Relaxed structures from a DFT study of Ru(CH3)Cl3 adsorbed on Ru(0001)

They can include metastable forms and reference structures, such as a clean host or a free molecule. Learned potentials proposed many of the starting structures, and made any amorphous part.

A slab (CCl3H3Ru65), relaxed in rev-vdW-DF2 with the first 32 atoms held:
72
Lattice="10.8425 0 0 -5.4212 9.3898 0 0 0 25" pbc="T T F"
Ru 0 1.565 6
Ru 2.711 1.565 6
Ru 5.421 1.565 6
Ru 8.132 1.565 6
Ru -1.355 3.912 6
Ru 1.355 3.912 6
Ru 4.066 3.912 6
Ru 6.777 3.912 6
Ru -2.711 6.26 6
Ru 0 6.26 6
Ru 2.711 6.26 6
Ru 5.421 6.26 6
Ru -4.066 8.607 6
Ru -1.355 8.607 6
Ru 1.355 8.607 6
Ru 4.066 8.607 6
Ru 1.355 0.783 8.138
Ru 4.066 0.783 8.138
Ru 6.777 0.783 8.138
Ru 9.487 0.783 8.138
Ru 0 3.13 8.138
Ru 2.711 3.13 8.138
Ru 5.421 3.13 8.138
Ru 8.132 3.13 8.138
Ru -1.355 5.477 8.138
Ru 1.355 5.477 8.138
Ru 4.066 5.477 8.138
Ru 6.777 5.477 8.138
Ru -2.711 7.825 8.138
Ru 0 7.825 8.138
Ru 2.711 7.825 8.138
Ru 5.421 7.825 8.138
Ru 1.369 3.904 10.248
Ru 0.004 1.561 10.281
Ru 2.716 1.56 10.257
Ru 5.418 1.567 10.271
Ru 8.144 1.561 10.271
Ru -1.356 3.909 10.272
Ru 4.072 3.91 10.257
Ru 6.784 3.907 10.271
Ru -2.71 6.26 10.277
Ru 0.003 6.262 10.272
Ru 2.716 6.258 10.281
Ru 5.43 6.263 10.272
Ru -4.064 8.598 10.272
Ru -1.347 8.604 10.271
Ru 1.364 8.599 10.271
Ru 4.071 8.604 10.271
Ru 4.092 0.763 12.324
Ru 6.774 0.784 12.329
Ru 9.456 0.774 12.332
Ru -0.036 3.135 12.334
Ru 5.451 3.117 12.324
Ru 8.108 3.112 12.325
Ru -1.377 5.49 12.344
Ru 1.333 5.506 12.334
Ru 6.782 5.479 12.324
Ru -2.709 7.82 12.324
Ru 5.426 7.822 12.323
Ru 0.004 7.854 12.325
Ru 2.702 7.856 12.332
Ru 1.343 0.766 12.366
Ru 2.766 3.099 12.376
Ru 4.074 5.497 12.366
Cl -0.012 4.701 14.373
Ru 2.304 3.363 14.587
Cl 1.173 1.266 14.74
Cl 3.555 5.391 14.74
H 3.968 1.353 15.203
H 4.876 2.921 15.204
C 3.918 2.43 15.436
H 3.704 2.553 16.517

A slab (CCl3H3Ru65), relaxed in rev-vdW-DF2 with the first 32 atoms held:
72
Lattice="10.8425 0 0 -5.4212 9.3898 0 0 0 25" pbc="T T F"
Ru 0 1.565 6
Ru 2.711 1.565 6
Ru 5.421 1.565 6
Ru 8.132 1.565 6
Ru -1.355 3.912 6
Ru 1.355 3.912 6
Ru 4.066 3.912 6
Ru 6.777 3.912 6
Ru -2.711 6.26 6
Ru 0 6.26 6
Ru 2.711 6.26 6
Ru 5.421 6.26 6
Ru -4.066 8.607 6
Ru -1.355 8.607 6
Ru 1.355 8.607 6
Ru 4.066 8.607 6
Ru 1.355 0.783 8.138
Ru 4.066 0.783 8.138
Ru 6.777 0.783 8.138
Ru 9.487 0.783 8.138
Ru 0 3.13 8.138
Ru 2.711 3.13 8.138
Ru 5.421 3.13 8.138
Ru 8.132 3.13 8.138
Ru -1.355 5.477 8.138
Ru 1.355 5.477 8.138
Ru 4.066 5.477 8.138
Ru 6.777 5.477 8.138
Ru -2.711 7.825 8.138
Ru 0 7.825 8.138
Ru 2.711 7.825 8.138
Ru 5.421 7.825 8.138
Ru 2.688 1.579 10.243
Ru 5.454 1.58 10.243
Ru -1.351 8.563 10.221
Ru 0.004 1.565 10.273
Ru 8.136 1.568 10.277
Ru -1.348 3.912 10.29
Ru 1.364 3.91 10.273
Ru 4.076 3.895 10.296
Ru 6.77 3.911 10.276
Ru 5.427 6.248 10.27
Ru -2.711 6.258 10.29
Ru 0.009 6.263 10.294
Ru 2.714 6.253 10.272
Ru -4.062 8.606 10.269
Ru 1.363 8.605 10.27
Ru 4.07 8.609 10.263
Ru 4.071 0.793 12.182
Ru 1.324 0.743 12.347
Ru 6.814 0.756 12.348
Ru 9.49 0.784 12.322
Ru -0.032 3.149 12.332
Ru 8.168 3.145 12.329
Ru -1.354 5.462 12.334
Ru 1.345 5.49 12.33
Ru 4.074 5.52 12.324
Ru 6.785 5.493 12.333
Ru 2.747 7.804 12.325
Ru 5.385 7.8 12.323
Ru 2.692 3.143 12.414
Ru -2.723 7.85 12.353
Ru 0.016 7.851 12.358
Ru 5.436 3.129 12.513
H 5.975 3.912 14.106
Ru 4.129 1.67 14.446
Cl -3.101 9.255 14.466
Cl 0.39 9.323 14.486
Cl 2.467 3.305 14.801
C 5.578 3.071 14.86
H 6.505 2.619 15.246
H 5.138 3.767 15.597

A slab (CCl3H3Ru65), relaxed in rev-vdW-DF2 with the first 32 atoms held:
72
Lattice="10.8425 0 0 -5.4212 9.3898 0 0 0 25" pbc="T T F"
Ru 0 1.565 6
Ru 2.711 1.565 6
Ru 5.421 1.565 6
Ru 8.132 1.565 6
Ru -1.355 3.912 6
Ru 1.355 3.912 6
Ru 4.066 3.912 6
Ru 6.777 3.912 6
Ru -2.711 6.26 6
Ru 0 6.26 6
Ru 2.711 6.26 6
Ru 5.421 6.26 6
Ru -4.066 8.607 6
Ru -1.355 8.607 6
Ru 1.355 8.607 6
Ru 4.066 8.607 6
Ru 1.355 0.783 8.138
Ru 4.066 0.783 8.138
Ru 6.777 0.783 8.138
Ru 9.487 0.783 8.138
Ru 0 3.13 8.138
Ru 2.711 3.13 8.138
Ru 5.421 3.13 8.138
Ru 8.132 3.13 8.138
Ru -1.355 5.477 8.138
Ru 1.355 5.477 8.138
Ru 4.066 5.477 8.138
Ru 6.777 5.477 8.138
Ru -2.711 7.825 8.138
Ru 0 7.825 8.138
Ru 2.711 7.825 8.138
Ru 5.421 7.825 8.138
Ru -2.702 6.245 10.242
Ru 0.006 1.565 10.269
Ru 2.717 1.564 10.284
Ru 5.427 1.574 10.269
Ru 8.144 1.565 10.285
Ru -1.341 3.911 10.281
Ru 1.364 3.908 10.271
Ru 4.073 3.908 10.273
Ru 6.783 3.909 10.276
Ru 0.007 6.261 10.284
Ru 2.719 6.26 10.265
Ru 5.428 6.263 10.268
Ru -4.063 8.608 10.26
Ru -1.344 8.608 10.254
Ru 1.367 8.595 10.273
Ru 4.072 8.609 10.271
Ru 4.106 0.81 12.341
Ru 6.822 0.805 12.314
Ru 9.472 0.798 12.328
Ru -0.002 3.146 12.329
Ru 5.429 3.139 12.323
Ru 8.146 3.125 12.329
Ru 2.721 3.162 12.331
Ru -1.344 5.455 12.334
Ru 1.368 5.468 12.333
Ru 4.028 5.455 12.323
Ru -2.674 7.794 12.318
Ru 2.721 7.82 12.324
Ru 1.347 0.805 12.374
Ru 6.755 5.47 12.36
Ru 0.028 7.832 12.354
Ru 5.385 7.783 12.357
Cl 6.149 6.756 14.502
Cl -0.583 9.179 14.489
Ru -2.698 8.057 14.587
Cl 1.416 0.745 14.777
H -2.191 5.498 15.322
H -0.669 6.466 15.437
C -1.763 6.487 15.546
H -2.018 6.751 16.594

A slab (CCl3H3Ru65), relaxed in rev-vdW-DF2 with the first 32 atoms held:
72
Lattice="10.8425 0 0 -5.4212 9.3898 0 0 0 25" pbc="T T F"
Ru 0 1.565 6
Ru 2.711 1.565 6
Ru 5.421 1.565 6
Ru 8.132 1.565 6
Ru -1.355 3.912 6
Ru 1.355 3.912 6
Ru 4.066 3.912 6
Ru 6.777 3.912 6
Ru -2.711 6.26 6
Ru 0 6.26 6
Ru 2.711 6.26 6
Ru 5.421 6.26 6
Ru -4.066 8.607 6
Ru -1.355 8.607 6
Ru 1.355 8.607 6
Ru 4.066 8.607 6
Ru 1.355 0.783 8.138
Ru 4.066 0.783 8.138
Ru 6.777 0.783 8.138
Ru 9.487 0.783 8.138
Ru 0 3.13 8.138
Ru 2.711 3.13 8.138
Ru 5.421 3.13 8.138
Ru 8.132 3.13 8.138
Ru -1.355 5.477 8.138
Ru 1.355 5.477 8.138
Ru 4.066 5.477 8.138
Ru 6.777 5.477 8.138
Ru -2.711 7.825 8.138
Ru 0 7.825 8.138
Ru 2.711 7.825 8.138
Ru 5.421 7.825 8.138
Ru 5.402 1.577 10.25
Ru 8.162 1.576 10.244
Ru 1.357 8.568 10.225
Ru 0.011 1.568 10.275
Ru 2.714 1.566 10.272
Ru -1.352 3.915 10.269
Ru 1.365 3.911 10.288
Ru 4.075 3.908 10.276
Ru 6.786 3.901 10.287
Ru -2.701 6.253 10.275
Ru 0.004 6.256 10.285
Ru 2.72 6.264 10.298
Ru 5.424 6.252 10.269
Ru -4.062 8.608 10.265
Ru -1.352 8.602 10.27
Ru 4.073 8.605 10.268
Ru 6.783 0.805 12.205
Ru 4.037 0.741 12.345
Ru 1.362 0.782 12.323
Ru 9.516 0.764 12.348
Ru 0.018 3.146 12.329
Ru 2.671 3.145 12.337
Ru -1.361 5.47 12.334
Ru 1.354 5.458 12.337
Ru 4.054 5.489 12.332
Ru 6.8 5.508 12.329
Ru -2.748 7.805 12.326
Ru 5.453 7.799 12.326
Ru 5.43 3.139 12.429
Ru 8.12 3.115 12.386
Ru -0.016 7.838 12.356
Ru 2.73 7.852 12.358
Cl -0.359 9.294 14.433
Ru 6.911 1.749 14.476
Cl 3.148 9.378 14.501
Cl 5.248 3.377 14.804
H -1.485 2.805 15.116
H 8.123 4.128 15.129
C 8.297 3.05 15.268
H 8.013 2.783 16.316

A slab (CCl3H3Ru65), relaxed in rev-vdW-DF2 with the first 32 atoms held:
72
Lattice="10.8425 0 0 -5.4212 9.3898 0 0 0 25" pbc="T T F"
Ru 0 1.565 6
Ru 2.711 1.565 6
Ru 5.421 1.565 6
Ru 8.132 1.565 6
Ru -1.355 3.912 6
Ru 1.355 3.912 6
Ru 4.066 3.912 6
Ru 6.777 3.912 6
Ru -2.711 6.26 6
Ru 0 6.26 6
Ru 2.711 6.26 6
Ru 5.421 6.26 6
Ru -4.066 8.607 6
Ru -1.355 8.607 6
Ru 1.355 8.607 6
Ru 4.066 8.607 6
Ru 1.355 0.783 8.138
Ru 4.066 0.783 8.138
Ru 6.777 0.783 8.138
Ru 9.487 0.783 8.138
Ru 0 3.13 8.138
Ru 2.711 3.13 8.138
Ru 5.421 3.13 8.138
Ru 8.132 3.13 8.138
Ru -1.355 5.477 8.138
Ru 1.355 5.477 8.138
Ru 4.066 5.477 8.138
Ru 6.777 5.477 8.138
Ru -2.711 7.825 8.138
Ru 0 7.825 8.138
Ru 2.711 7.825 8.138
Ru 5.421 7.825 8.138
Ru 0.004 1.555 10.264
Ru 2.708 1.556 10.27
Ru 5.423 1.564 10.271
Ru 8.147 1.565 10.271
Ru -1.354 3.907 10.256
Ru 1.354 3.902 10.255
Ru 4.074 3.915 10.26
Ru 6.783 3.905 10.273
Ru -2.708 6.256 10.278
Ru 0.009 6.254 10.269
Ru 2.719 6.26 10.277
Ru 5.428 6.262 10.281
Ru -4.057 8.592 10.274
Ru -1.349 8.605 10.271
Ru 1.364 8.601 10.267
Ru 4.069 8.602 10.272
Ru 4.092 0.776 12.319
Ru 6.793 0.783 12.325
Ru 9.458 0.772 12.329
Ru 2.767 3.133 12.331
Ru 5.449 3.124 12.325
Ru 8.135 3.115 12.327
Ru 6.791 5.476 12.325
Ru -2.702 7.816 12.322
Ru 2.721 7.845 12.326
Ru 5.418 7.809 12.327
Ru -0.001 7.868 12.324
Ru 1.373 0.758 12.362
Ru -0.053 3.085 12.368
Ru -1.363 5.5 12.36
Ru 1.342 5.517 12.358
Ru 4.09 5.477 12.362
Cl 3.426 4.18 14.439
Ru 0.887 3.422 14.489
Cl 0.024 5.642 14.495
Cl 1.569 1.147 14.751
H 9.789 1.823 15.447
H -1.65 3.528 15.384
C -0.784 2.879 15.58
H -0.422 3.04 16.615
